Relaxed structures from a DFT study of CHCHCCCHCHCC adsorbed on Al/Ir-terminated IrAl(110)

They can include metastable forms and reference structures, such as a clean host or a free molecule. Learned potentials proposed many of the starting structures, and made any amorphous part.

A slab (Al32C8H4Ir32), relaxed in rev-vdW-DF2 with the first 32 atoms held:
76
Lattice="10.4141 0 0 -3.4714 9.8185 0 0 0 22.5" pbc="T T F"
Ir 0.868 1.227 6
Al 3.471 1.227 6
Ir 6.075 1.227 6
Al 8.678 1.227 6
Al 0 3.682 6
Ir 2.603 3.682 6
Al 5.207 3.682 6
Ir 7.81 3.682 6
Ir -0.868 6.136 6
Al 1.736 6.136 6
Ir 4.339 6.136 6
Al 6.943 6.136 6
Al -1.736 8.591 6
Ir 0.868 8.591 6
Al 3.471 8.591 6
Ir 6.075 8.591 6
Al 0 0 8.126
Ir 2.603 0 8.126
Al 5.207 0 8.126
Ir 7.81 0 8.126
Ir -0.868 2.455 8.126
Al 1.736 2.455 8.126
Ir 4.339 2.455 8.126
Al 6.943 2.455 8.126
Al -1.736 4.909 8.126
Ir 0.868 4.909 8.126
Al 3.471 4.909 8.126
Ir 6.075 4.909 8.126
Ir -2.603 7.364 8.126
Al 0 7.364 8.126
Ir 2.603 7.364 8.126
Al 5.207 7.364 8.126
Ir 0.825 1.235 10.2
Ir 2.635 3.66 10.233
Ir 7.842 3.669 10.204
Ir -0.823 6.122 10.231
Ir 4.341 6.146 10.201
Al 6.961 6.161 10.245
Al -1.762 8.567 10.231
Ir 0.865 8.581 10.191
Ir 6.013 8.632 10.25
Al 3.466 1.209 10.274
Ir 6.065 1.233 10.264
Al 8.669 1.24 10.296
Al 0.014 3.69 10.278
Al 5.226 3.703 10.265
Al 1.75 6.126 10.271
Al 3.452 8.581 10.273
Ir -0.943 9.733 12.235
Al 1.722 2.301 12.346
Ir 0.926 4.873 12.329
Ir 6.108 4.99 12.254
Ir 2.596 7.342 12.282
Ir 7.799 7.38 12.276
Ir 7.737 0.043 12.397
Ir 4.333 2.503 12.351
Ir -0.856 2.562 12.412
Al 7.011 2.651 12.436
Al 1.558 9.682 12.433
Al -1.725 4.992 12.527
Al 3.541 4.984 12.502
Al 5.21 7.396 12.533
Al 6.898 9.81 12.52
Al -0.016 7.307 12.573
C 6.56 0.854 13.677
C 1.796 3.766 13.921
C 5.45 1.603 13.966
C 3.104 3.194 13.995
C -0.387 2.801 14.419
C 0.743 3.413 14.89
C 4.8 1.906 15.221
H 9.325 2.408 15.167
C 3.652 2.645 15.223
H 0.936 3.484 15.967
H 5.226 1.515 16.148
H 3.146 2.85 16.171

A slab (Al32C8H4Ir32), relaxed in rev-vdW-DF2 with the first 32 atoms held:
76
Lattice="10.4141 0 0 -3.4714 9.8185 0 0 0 22.5" pbc="T T F"
Ir 0.868 1.227 6
Al 3.471 1.227 6
Ir 6.075 1.227 6
Al 8.678 1.227 6
Al 0 3.682 6
Ir 2.603 3.682 6
Al 5.207 3.682 6
Ir 7.81 3.682 6
Ir -0.868 6.136 6
Al 1.736 6.136 6
Ir 4.339 6.136 6
Al 6.943 6.136 6
Al -1.736 8.591 6
Ir 0.868 8.591 6
Al 3.471 8.591 6
Ir 6.075 8.591 6
Al 0 0 8.126
Ir 2.603 0 8.126
Al 5.207 0 8.126
Ir 7.81 0 8.126
Ir -0.868 2.455 8.126
Al 1.736 2.455 8.126
Ir 4.339 2.455 8.126
Al 6.943 2.455 8.126
Al -1.736 4.909 8.126
Ir 0.868 4.909 8.126
Al 3.471 4.909 8.126
Ir 6.075 4.909 8.126
Ir -2.603 7.364 8.126
Al 0 7.364 8.126
Ir 2.603 7.364 8.126
Al 5.207 7.364 8.126
Ir 0.882 1.189 10.204
Al 8.662 1.197 10.224
Ir 7.797 3.68 10.188
Ir 4.347 6.143 10.197
Ir 0.85 8.613 10.202
Al 3.497 8.608 10.247
Al 3.452 1.229 10.259
Ir 6.022 1.273 10.254
Al -0.015 3.673 10.268
Ir 2.604 3.69 10.264
Al 5.208 3.707 10.275
Ir -0.863 6.138 10.263
Al 6.937 6.121 10.268
Al 1.744 6.155 10.264
Ir 6.131 8.548 10.255
Al -1.726 8.591 10.282
Ir 9.467 2.375 12.234
Ir 7.837 0.011 12.273
Ir 6.07 4.915 12.293
Ir 2.644 7.403 12.257
Ir 2.647 0.124 12.409
Al 1.525 2.394 12.383
Ir 4.269 2.486 12.396
Al 8.605 4.721 12.424
Ir 0.871 4.927 12.371
Al 3.527 5.04 12.441
Ir -2.546 7.33 12.399
Al 0.131 7.511 12.428
Al 1.85 9.784 12.418
Al 6.92 2.448 12.525
Al 5.218 7.392 12.537
Al 6.946 9.799 12.546
C -1.417 6.491 13.699
C 2.928 3.133 13.868
C 1.877 4.035 13.998
C -0.352 5.688 13.99
C 3.677 0.8 14.086
C 3.719 2.155 14.565
H 4.375 0.166 14.67
C 0.133 5.167 15.249
C 1.213 4.335 15.254
H 4.376 2.431 15.398
H 1.594 3.907 16.186
H -0.388 5.435 16.172

A slab (Al32C8H4Ir32), relaxed in rev-vdW-DF2 with the first 32 atoms held:
76
Lattice="10.4141 0 0 -3.4714 9.8185 0 0 0 22.5" pbc="T T F"
Ir 0.868 1.227 6
Al 3.471 1.227 6
Ir 6.075 1.227 6
Al 8.678 1.227 6
Al 0 3.682 6
Ir 2.603 3.682 6
Al 5.207 3.682 6
Ir 7.81 3.682 6
Ir -0.868 6.136 6
Al 1.736 6.136 6
Ir 4.339 6.136 6
Al 6.943 6.136 6
Al -1.736 8.591 6
Ir 0.868 8.591 6
Al 3.471 8.591 6
Ir 6.075 8.591 6
Al 0 0 8.126
Ir 2.603 0 8.126
Al 5.207 0 8.126
Ir 7.81 0 8.126
Ir -0.868 2.455 8.126
Al 1.736 2.455 8.126
Ir 4.339 2.455 8.126
Al 6.943 2.455 8.126
Al -1.736 4.909 8.126
Ir 0.868 4.909 8.126
Al 3.471 4.909 8.126
Ir 6.075 4.909 8.126
Ir -2.603 7.364 8.126
Al 0 7.364 8.126
Ir 2.603 7.364 8.126
Al 5.207 7.364 8.126
Ir 0.837 1.246 10.224
Al 3.465 1.211 10.233
Ir 6.084 1.206 10.225
Al -0.008 3.705 10.226
Ir 2.593 3.686 10.195
Ir 7.807 3.694 10.21
Ir 4.329 6.146 10.217
Ir -0.889 6.176 10.225
Ir 0.902 8.571 10.228
Ir 6.086 8.606 10.244
Al 8.661 1.231 10.268
Al 5.19 3.66 10.259
Al 1.728 6.14 10.27
Al 6.947 6.148 10.262
Al -1.716 8.598 10.296
Al 3.457 8.598 10.318
Ir 0.828 4.881 12.245
Ir 2.64 0.053 12.277
Ir 4.268 2.412 12.263
Ir 9.421 2.515 12.342
Ir 6.08 4.909 12.267
Al 5.11 7.49 12.333
Ir 7.753 0.121 12.382
Ir 7.785 7.242 12.404
Ir 2.521 7.307 12.389
Al -3.322 9.739 12.44
Al 1.695 2.454 12.495
Al 6.806 2.515 12.504
Al 3.441 4.82 12.505
Al -1.735 4.906 12.521
Al -0.057 7.397 12.517
Al 1.734 9.793 12.575
C 9.337 1.257 13.769
C 5.534 6.084 13.894
C 6.488 7.065 14.085
C 3.077 6.332 14.179
C 9.235 0.049 14.251
C 4.292 5.904 14.665
H 2.231 6.127 14.845
C 6.5 7.822 15.337
C 6.108 9.107 15.419
H 4.35 5.413 15.647
H 6.782 7.277 16.244
H 6.093 9.633 16.378

A slab (Al32C8H4Ir32), relaxed in rev-vdW-DF2 with the first 32 atoms held:
76
Lattice="10.4141 0 0 -3.4714 9.8185 0 0 0 22.5" pbc="T T F"
Ir 0.868 1.227 6
Al 3.471 1.227 6
Ir 6.075 1.227 6
Al 8.678 1.227 6
Al 0 3.682 6
Ir 2.603 3.682 6
Al 5.207 3.682 6
Ir 7.81 3.682 6
Ir -0.868 6.136 6
Al 1.736 6.136 6
Ir 4.339 6.136 6
Al 6.943 6.136 6
Al -1.736 8.591 6
Ir 0.868 8.591 6
Al 3.471 8.591 6
Ir 6.075 8.591 6
Al 0 0 8.126
Ir 2.603 0 8.126
Al 5.207 0 8.126
Ir 7.81 0 8.126
Ir -0.868 2.455 8.126
Al 1.736 2.455 8.126
Ir 4.339 2.455 8.126
Al 6.943 2.455 8.126
Al -1.736 4.909 8.126
Ir 0.868 4.909 8.126
Al 3.471 4.909 8.126
Ir 6.075 4.909 8.126
Ir -2.603 7.364 8.126
Al 0 7.364 8.126
Ir 2.603 7.364 8.126
Al 5.207 7.364 8.126
Ir 0.845 1.24 10.228
Ir 6.039 1.216 10.242
Al 5.193 3.645 10.246
Al 0.007 3.71 10.246
Ir 2.621 3.669 10.217
Ir 7.843 3.677 10.177
Al 1.725 6.149 10.248
Ir 4.344 6.136 10.219
Ir -0.894 6.181 10.229
Al 6.962 6.168 10.228
Ir 0.847 8.603 10.209
Al 3.461 1.227 10.291
Al 8.657 1.222 10.262
Al -1.736 8.595 10.318
Al 3.448 8.592 10.283
Ir 6.073 8.602 10.255
Ir 6.193 4.846 12.168
Ir 2.632 0.047 12.314
Ir 9.443 2.458 12.349
Ir 0.874 4.922 12.256
Ir 2.534 7.352 12.277
Ir 7.734 0.077 12.359
Ir 4.381 2.588 12.448
Ir 7.704 7.225 12.408
Al 5.065 7.421 12.443
Al 1.712 2.466 12.453
Al 6.892 2.482 12.473
Al -1.68 4.894 12.507
Al 3.429 4.974 12.548
Al -0.074 7.374 12.541
Al -3.33 9.721 12.46
Al 5.19 0.032 12.56
C 9.309 1.176 13.775
C 5.654 5.578 13.95
C 6.218 6.858 14.118
C 5.707 9.781 14.247
C 4.199 3.576 14.274
C 4.756 4.773 14.745
H 3.53 3.094 14.999
C 6.136 7.624 15.345
C 5.904 8.961 15.403
H 4.474 5.115 15.752
H 6.217 7.074 16.29
H 5.863 9.47 16.371
